Relaxed surfaces of Ta2CrB2 (P4/mbm)

Miller indices refer to the conventional cell with roughly a = 5.9 Å, c = 3.2 Å. A slab's termination, or an adsorbate's site, needn't be the most stable one. Unless it was free, the lattice is the bulk crystal's, which may come from another functional.

A (201) slab (20 B, 10 Cr and 20 Ta atoms), relaxed in PBEsol:
50
Lattice="5.8829 0 0 0 8.7175 0 0 0 24.5542" pbc="T T F"
B 5.176 2.027 7.548
B 3.648 6.385 7.548
Ta 4.037 4.043 7.738
Ta 4.787 8.402 7.738
Cr 3.011 1.596 8.016
Cr 5.813 5.955 8.016
B 0.674 1.164 8.228
B 2.268 5.523 8.228
Ta 1.025 3.507 8.262
Ta 1.916 7.866 8.262
B 3.601 0.033 9.645
B 5.224 4.392 9.645
Ta 4.836 2.031 9.857
Ta 3.989 6.39 9.857
Cr 2.953 3.945 10.075
Cr 5.872 8.304 10.075
Ta 1.87 1.504 10.38
Ta 1.072 5.863 10.38
B 0.668 3.512 10.573
B 2.274 7.871 10.573
B 3.591 2.408 11.8
B 5.233 6.767 11.8
Ta 3.991 0.055 11.984
Ta 4.833 4.414 11.984
Cr 0 1.964 12.277
Cr 2.941 6.323 12.277
Ta 1.892 3.874 12.57
Ta 1.05 8.233 12.57
B 2.292 1.521 12.754
B 0.65 5.879 12.754
B 5.215 0.417 13.981
B 3.609 4.776 13.981
Ta 4.013 2.425 14.174
Ta 4.811 6.784 14.174
Cr 0.011 4.342 14.479
Cr 2.93 8.701 14.479
Ta 1.047 1.898 14.697
Ta 1.894 6.256 14.697
B 2.282 3.895 14.909
B 0.659 8.254 14.909
Ta 4.857 0.421 16.292
B 5.209 2.765 16.326
Ta 3.967 4.78 16.292
B 3.615 7.123 16.326
Cr 2.872 2.333 16.538
Cr 0.07 6.691 16.538
Ta 1.096 4.244 16.816
Ta 1.846 8.603 16.816
B 0.707 1.902 17.007
B 2.234 6.261 17.007

A (211) slab (24 B, 12 Cr and 24 Ta atoms), relaxed in PBEsol with the first 20 atoms held:
60
Lattice="6.7048 0 0 -3.0863 8.1529 0 0 0 26.4683" pbc="T T F"
Ta 4.55 2.905 11.523
B 4.968 0.552 11.556
B -0.699 6.555 11.663
Ta 3.724 7.252 11.806
Cr 0.266 1.785 11.891
Ta 0.426 4.471 11.975
B -1.855 5.168 12.118
B 2.269 3.019 12.225
Ta 2.687 0.666 12.258
Cr 1.304 6.839 12.909
B 3.424 2.506 13.592
Ta 3.007 4.859 13.559
B 0.844 0.357 13.699
Ta 5.268 1.054 13.842
Cr -1.277 3.739 13.927
Ta -1.117 6.425 14.012
B 3.307 7.122 14.155
Ta 1.144 2.62 14.295
B 0.726 4.973 14.262
Cr 2.847 0.64 14.945
B -1.691 4.868 7.531
Ta -2.16 7.131 7.562
B 2.391 2.627 7.707
Ta 0.111 3.386 7.825
Cr 0.215 6.075 7.917
Ta 3.538 0.603 7.973
B 1.338 1.282 8.039
B 2.235 7.179 8.147
Ta 2.686 4.874 8.194
Cr 4.37 2.97 8.784
Ta 6.084 0.956 9.402
B 3.41 6.735 9.511
B 0.846 4.592 9.636
Ta -1.444 5.3 9.802
Cr -1.266 7.965 9.814
Ta 1.961 2.51 9.984
B -0.318 3.21 10.076
B 3.817 1.066 10.187
Ta 1.155 6.858 10.234
Cr 2.844 4.874 10.86
B 1.876 4.454 15.631
Ta 1.453 6.811 15.594
B -0.689 2.312 15.746
Ta 3.749 3.023 15.844
Ta 0.425 0.224 16.017
Cr 3.882 5.707 15.982
B 4.836 0.925 16.179
B -0.815 6.943 16.296
Ta -0.406 4.569 16.375
Cr 1.318 2.58 17.09
Ta 2.99 0.637 17.632
Ta 2.206 4.94 17.84
B 0.375 6.448 17.755
B 4.443 4.204 17.921
Cr 2.371 7.613 17.919
Ta 5.58 2.116 18.01
B 3.317 2.877 18.131
B 0.674 0.669 18.292
Ta -1.943 6.517 18.267
Cr -0.211 4.678 18.831

A (110) slab (12 B, 6 Cr and 12 Ta atoms), relaxed in PBEsol with the first 10 atoms held:
30
Lattice="3.2166 0 0 0 8.3197 0 0 0 26.8084" pbc="T T F"
Ta 0 2.08 11.61
Cr 1.608 0 12.188
Cr 1.608 4.16 12.188
Ta 0 6.24 12.766
B 1.608 2.08 13.337
Ta 0 0.578 14.268
Ta 0 3.582 14.268
B 1.608 5.309 14.268
B 1.608 7.171 14.268
B 1.608 2.08 15.199
Ta 0 6.24 7.535
Cr 1.608 4.246 8.084
Cr 1.608 8.233 8.084
Ta 0 2.08 8.591
B 1.608 6.24 9.189
B 1.608 1.164 10.073
B 1.608 2.996 10.073
Ta 0 4.731 10.105
Ta 0 7.748 10.105
B 1.608 6.24 11.051
Ta 0 6.24 15.776
Cr 1.608 4.19 16.326
Cr 1.608 8.29 16.326
Ta 0 2.08 17
B 1.608 6.24 17.453
B 1.608 1.138 18.285
B 1.608 3.022 18.285
Ta 0 4.733 18.459
Ta 0 7.746 18.459
B 1.608 6.24 19.181

A (100) slab (24 B, 12 Cr and 24 Ta atoms), relaxed in PBEsol:
60
Lattice="3.2166 0 0 0 11.7658 0 0 0 32.5487" pbc="T T F"
Cr 1.608 11.639 7.646
B 1.608 9.492 8.235
B 1.608 3.497 8.33
Ta 0 1.88 8.481
Ta 0 7.91 8.559
Ta 0 4.837 9.233
Ta 0 10.725 9.326
B 1.608 0.688 9.741
B 1.608 6.604 9.735
Cr 1.608 2.934 10.42
Cr 1.608 8.798 10.412
B 1.608 5.219 10.957
B 1.608 11.115 11.086
Ta 0 1.057 11.462
Ta 0 6.912 11.467
Ta 0 4.02 12.242
Ta 0 9.877 12.275
B 1.608 2.291 12.675
B 1.608 8.149 12.678
Cr 1.608 5.879 13.327
Cr 1.608 11.763 13.345
B 1.608 3.605 13.98
B 1.608 9.477 13.994
Ta 0 1.887 14.394
Ta 0 7.76 14.4
Ta 0 4.822 15.209
Ta 0 10.704 15.212
B 1.608 0.661 15.618
B 1.608 6.54 15.617
Cr 1.608 2.941 16.274
Cr 1.608 8.824 16.274
B 1.608 5.222 16.931
B 1.608 11.108 16.932
Ta 0 1.061 17.34
Ta 0 6.945 17.336
Ta 0 9.888 18.148
Ta 0 3.996 18.154
B 1.608 2.278 18.568
B 1.608 8.172 18.555
Cr 1.608 0.004 19.222
Cr 1.608 5.886 19.204
B 1.608 3.592 19.874
B 1.608 9.5 19.871
Ta 0 1.863 20.307
Ta 0 7.771 20.274
Ta 0 4.825 21.086
Ta 0 10.737 21.082
B 1.608 6.534 21.462
B 1.608 0.664 21.591
Cr 1.608 2.949 22.129
Cr 1.608 8.851 22.136
B 1.608 5.195 22.808
B 1.608 11.044 22.814
Ta 0 6.924 23.223
Ta 0 1.046 23.315
Ta 0 9.738 23.989
Ta 0 4.003 24.068
B 1.608 2.386 24.219
B 1.608 8.156 24.314
Cr 1.608 6.01 24.902

A (221) slab (24 B, 12 Cr and 24 Ta atoms), relaxed in PBEsol with the first 24 atoms held:
60
Lattice="8.3197 0 0 4.1598 7.661 0 0 0 24.9858" pbc="T T F"
B 2.08 1.169 10.549
Ta 4.738 6.974 10.458
Ta 7.742 6.974 10.458
Ta 6.24 2.83 10.943
B 5.309 0.664 11.331
B 7.171 0.664 11.331
Cr 4.16 4.494 11.331
Cr 8.32 4.494 11.331
Ta 10.4 6.158 11.719
B 2.08 0.158 12.113
Ta 3.582 2.014 12.204
Ta 8.898 2.014 12.204
B 10.4 3.87 12.296
Ta 6.24 5.531 12.69
B 5.309 3.365 13.078
B 7.171 3.365 13.078
Cr 4.16 7.195 13.078
Cr 8.32 7.195 13.078
Ta 6.24 1.199 13.466
B 2.08 2.859 13.859
Ta 3.582 4.715 13.951
Ta 8.898 4.715 13.951
B 10.4 6.571 14.043
Ta 2.08 0.571 14.436
Ta 10.4 5.095 7.584
B 2.935 2.953 7.946
B 9.545 2.953 7.946
Cr 4.173 6.732 8.004
Cr 8.307 6.732 8.004
Ta 2.08 0.809 8.313
B 6.24 2.431 8.688
Ta 4.717 4.262 8.716
Ta 7.763 4.262 8.716
B 6.24 6.107 8.701
Ta 6.24 0.145 9.191
Cr 4.154 1.788 9.477
Cr 8.326 1.788 9.477
B 9.461 5.62 9.606
B 11.338 5.62 9.606
Ta 2.08 3.476 10.048
B 6.24 5.108 10.35
Cr 4.159 2.243 14.826
Cr 8.32 2.243 14.826
B 5.308 6.075 14.819
B 7.171 6.075 14.819
Ta 6.24 3.91 15.171
B 6.24 1.642 15.707
B 10.4 5.547 15.714
Ta 8.897 7.414 15.761
Ta 11.902 7.414 15.761
Ta 2.08 3.245 16.145
B 1.192 1.139 16.537
B 2.968 1.139 16.537
Cr 4.212 4.862 16.498
Cr 8.267 4.862 16.498
Ta 6.24 6.539 16.866
B 6.24 0.75 17.22
Ta 4.778 2.426 17.305
Ta 7.702 2.426 17.305
B 6.24 4.288 17.457

A (310) slab (24 B, 12 Cr and 24 Ta atoms), relaxed in PBEsol:
60
Lattice="3.2166 0 0 0 18.6033 0 0 0 25.2294" pbc="T T F"
Ta 0 10.954 7.627
B 1.608 16.624 7.703
Ta 0 7.81 7.772
B 1.608 6.209 7.964
Cr 1.608 12.917 8.015
B 1.608 1.356 8.146
Cr 1.608 3.701 8.109
Ta 0 18.22 8.166
Ta 0 15.123 8.313
B 1.608 9.395 8.529
Ta 0 5.311 9.341
B 1.608 11.063 9.31
Ta 0 2.293 9.517
B 1.608 0.484 9.711
Cr 1.608 7.484 9.828
B 1.608 14.381 9.885
Cr 1.608 16.743 9.852
Ta 0 12.611 10.084
B 1.608 3.81 10.342
Ta 0 9.599 10.269
B 1.608 5.477 11.156
Ta 0 18.352 11.268
Ta 0 15.289 11.412
B 1.608 13.542 11.592
Cr 1.608 1.852 11.688
Cr 1.608 11.17 11.7
B 1.608 8.796 11.798
Ta 0 7.03 11.922
Ta 0 3.971 12.091
B 1.608 16.841 12.191
B 1.608 18.506 13.038
Ta 0 12.773 13.138
Ta 0 9.713 13.307
B 1.608 7.947 13.431
Cr 1.608 5.573 13.53
Cr 1.608 14.891 13.542
B 1.608 3.201 13.637
Ta 0 1.454 13.817
Ta 0 16.994 13.961
B 1.608 11.266 14.073
B 1.608 12.933 14.888
Ta 0 7.144 14.961
Ta 0 4.132 15.146
B 1.608 2.362 15.344
Cr 1.608 0 15.377
Cr 1.608 9.259 15.401
B 1.608 16.259 15.519
Ta 0 14.45 15.713
B 1.608 5.68 15.919
Ta 0 11.432 15.888
B 1.608 7.348 16.7
Ta 0 1.62 16.916
Cr 1.608 13.042 17.12
B 1.608 15.387 17.083
Ta 0 17.126 17.063
Cr 1.608 3.826 17.214
B 1.608 10.534 17.266
B 1.608 0.119 17.527
Ta 0 8.933 17.458
Ta 0 5.789 17.602

A (301) slab (28 B, 14 Cr and 28 Ta atoms), relaxed in PBEsol with the first 25 atoms held:
70
Lattice="5.8829 0 0 0 11.3016 0 0 0 26.5508" pbc="T T F"
B 0.658 4.992 11.361
Cr 0 1.057 11.636
Ta 1.879 2.984 11.566
Ta 4.003 10.433 11.706
B 5.225 8.424 11.911
B 2.283 0.715 12.198
Ta 1.062 10.008 12.403
Ta 4.821 6.155 12.543
Cr 2.941 8.082 12.473
B 3.6 4.147 12.748
B 0.658 7.739 13.035
Ta 1.879 5.73 13.241
Cr 0 3.804 13.31
Ta 4.003 1.878 13.38
B 5.225 11.171 13.585
B 2.283 3.461 13.872
Ta 1.062 1.452 14.078
Cr 2.941 10.828 14.147
Ta 4.821 8.902 14.217
B 3.6 6.893 14.423
B 0.658 10.485 14.709
Ta 1.879 8.476 14.915
Cr 0 6.55 14.985
Ta 4.003 4.624 15.054
B 5.225 2.615 15.26
Ta 4.802 9.259 7.639
Cr 2.837 11.12 7.646
B 3.663 7.247 7.827
B 0.653 10.71 8.057
Ta 1.917 8.813 8.258
Cr 5.82 6.915 8.368
Ta 4.046 4.975 8.453
B 5.189 2.967 8.658
B 2.276 6.518 8.68
Ta 1.038 4.543 9.084
Ta 4.847 0.683 9.174
Cr 3.025 2.619 9.169
B 3.611 9.972 9.426
B 0.674 2.284 9.559
Ta 1.889 0.265 9.855
Cr 5.858 9.589 9.969
Ta 3.989 7.685 10.09
B 5.225 5.678 10.26
B 2.277 9.273 10.521
Ta 1.074 7.262 10.711
Cr 2.953 5.321 10.77
Ta 4.837 3.399 10.922
B 3.612 1.396 11.071
B 2.267 6.205 15.544
Ta 1.046 4.203 15.7
Cr 2.935 2.286 15.85
Ta 4.807 0.332 15.897
B 3.603 9.616 16.112
B 0.665 1.92 16.355
Ta 1.909 11.22 16.518
Cr 0.024 9.335 16.605
Ta 3.967 7.329 16.788
B 5.209 5.323 17.09
B 2.251 8.963 17.165
Cr 2.88 4.943 17.429
Ta 1.026 6.905 17.427
Ta 4.862 3.044 17.538
B 3.631 1.056 17.947
B 0.718 4.62 17.962
Cr 0.053 0.624 18.228
Ta 1.85 2.608 18.168
B 5.336 8.245 18.438
Ta 3.974 10.057 18.361
B 2.236 0.345 18.797
Ta 1.034 9.687 18.948

A (211) slab (48 B, 24 Cr and 48 Ta atoms), relaxed in PBEsol:
120
Lattice="8.7175 0 0 -3.97 12.5412 0 0 0 27.1189" pbc="T T F"
Cr 1.039 0.44 7.634
Ta 1.101 5.773 8.205
B -1.185 6.127 8.178
Ta 3.473 12.013 8.201
B 1.16 12.401 8.183
B -2.348 9.364 8.345
B 3.987 3.126 8.351
Ta 5.512 4.97 8.47
Ta -0.834 11.227 8.463
Ta 1.683 2.777 8.632
Cr -0.74 3.933 8.553
Ta 4.052 9.053 8.621
Cr 1.611 10.16 8.575
B -3.204 10.879 8.558
B -0.384 1.614 8.719
B 3.125 4.592 8.688
Ta 5.971 2.02 8.834
B 1.958 7.913 8.792
Ta -0.354 8.298 8.843
Cr 3.577 1.133 9.379
Cr 5.978 7.411 9.431
Ta 3.499 6.523 10.038
Ta 1.098 0.218 10.092
B 7.451 0.689 10.169
B 1.13 6.96 10.156
B 6.375 3.851 10.28
B 0.016 10.116 10.301
Cr 1.556 4.64 10.468
Ta -0.872 5.744 10.453
Cr 3.927 10.902 10.479
Ta 1.488 12.008 10.457
Ta 4.033 3.552 10.636
Ta -2.328 9.834 10.626
B 5.496 5.435 10.726
B -0.86 11.704 10.726
B 2.023 2.311 10.838
B 4.391 8.603 10.831
Ta -0.332 2.759 10.872
Ta 2.028 9.032 10.892
Cr 5.926 1.881 11.498
Cr -0.422 8.155 11.513
Ta 3.483 0.991 12.178
B 1.132 1.421 12.198
Ta 5.854 7.266 12.172
B 3.513 7.68 12.179
B 0.031 4.604 12.32
B 2.405 10.876 12.32
Ta 1.507 6.481 12.445
Ta 7.842 0.213 12.456
Cr 3.948 5.394 12.524
Cr -2.4 11.656 12.539
Ta 6.404 4.295 12.631
Ta 0.052 10.564 12.635
B -0.853 6.181 12.783
B 1.519 12.45 12.78
B 4.392 3.079 12.884
Ta 2.04 3.519 12.903
B -1.956 9.346 12.883
Ta 4.409 9.783 12.914
Cr -0.41 2.63 13.558
Cr 1.965 8.9 13.561
Ta 5.863 1.748 14.205
B 3.511 2.184 14.235
Ta -0.485 8.012 14.216
B 5.88 8.452 14.235
B 2.408 5.349 14.336
B 4.784 11.622 14.339
Ta 1.503 0.967 14.484
Ta 3.869 7.236 14.488
Cr 6.325 6.137 14.595
Cr -0.015 12.415 14.58
Ta 0.048 5.049 14.674
Ta 2.43 11.318 14.663
B 7.867 0.654 14.799
B 1.524 6.927 14.798
B 6.76 3.851 14.939
Ta 4.418 4.265 14.946
B 0.423 10.11 14.921
Ta -1.928 10.54 14.941
Cr 1.977 3.376 15.606
Cr 4.346 9.649 15.62
Ta -0.473 2.499 16.227
Ta 1.887 8.772 16.247
B 5.881 2.928 16.288
B -0.468 9.219 16.281
B 4.777 6.095 16.393
B -1.555 12.368 16.393
Ta 3.883 1.697 16.493
Ta -2.478 7.979 16.483
Cr 6.346 0.628 16.639
Ta 2.427 5.786 16.666
Cr -0.001 6.891 16.651
Ta 4.814 12.064 16.662
B 1.539 1.415 16.818
B 3.898 7.679 16.839
B 2.822 10.841 16.949
B 0.425 4.57 16.963
Ta 0.457 11.312 17.027
Ta 6.773 5.008 17.081
Cr 4.295 4.119 17.688
Cr -2.022 10.397 17.74
Ta 1.909 3.233 18.276
B -0.403 3.618 18.327
Ta 4.301 9.511 18.285
B -1.57 6.939 18.431
B 1.939 9.917 18.4
Cr -0.056 1.371 18.544
Ta 6.221 2.478 18.498
Ta -0.128 8.754 18.487
B 4.759 0.651 18.561
Ta 4.761 6.56 18.649
Cr 2.295 7.597 18.566
Ta 2.389 0.304 18.656
B 3.903 2.167 18.773
B -2.432 8.405 18.768
B 2.74 5.403 18.941
Ta 0.454 5.758 18.914
B -3.575 11.671 18.935
Ta 2.829 12.059 18.918
Cr 0.516 11.091 19.485
